Relaxed point defects in Nb3Mo7 (C2/m)

Each is one defect in a periodic cell, named by the atoms that it adds and removes. Nearby atoms may have rearranged, and its site needn't be the most stable one. Unless it was free, the lattice is the bulk crystal's, which may come from another functional.

One interstitial H atom (HMo28Nb12), relaxed in r2SCAN with the lattice free:
41
Lattice="-5.2701 2.2537 -5.3292 0.0031 -9.034 -0.0112 -8.2931 -2.2491 5.3255" pbc="T T T"
Mo -4.517 -4.52 -3.206
Mo -4.52 -0.01 -3.199
Mo -6.024 -6.782 -2.675
Mo -6.023 -2.264 -2.675
Mo -7.533 -4.519 -2.145
Mo -7.532 -0.004 -2.142
Mo -9.026 -6.77 -1.634
Mo -2.247 -4.52 -1.621
Mo -9.029 -2.26 -1.626
Mo -2.248 -0.002 -1.616
Nb -3.773 -6.779 -1.068
Nb -10.554 -4.512 -1.083
Nb -3.767 -2.262 -1.077
Nb -10.574 -0.012 -1.129
Mo -12.073 -6.768 -0.565
Mo -5.284 -4.519 -0.561
Mo -12.07 -2.257 -0.56
Mo -5.282 -0.003 -0.553
Nb -6.776 -6.772 -0.019
Nb -6.77 -2.266 -0.016
Mo -8.208 -9.043 0.523
Mo -1.489 -6.777 0.538
Mo -8.267 -4.507 0.529
Mo -1.487 -2.261 0.539
H -9.952 -8.572 0.598
Nb -2.998 -9.034 1.049
Nb -9.781 -6.722 1.065
Nb -3.003 -4.516 1.056
Nb -9.784 -2.263 1.058
Mo -11.358 -9.047 1.627
Mo -4.526 -6.774 1.599
Mo -11.313 -4.503 1.601
Mo -4.523 -2.258 1.592
Mo -6.012 -9.03 2.112
Mo -6.026 -4.517 2.111
Mo -7.532 -6.768 2.649
Mo -7.541 -2.254 2.647
Mo -9.036 -9.028 3.205
Mo -9.043 -4.505 3.191
Nb -8.291 -6.765 5.316
Nb -8.294 -2.253 5.323
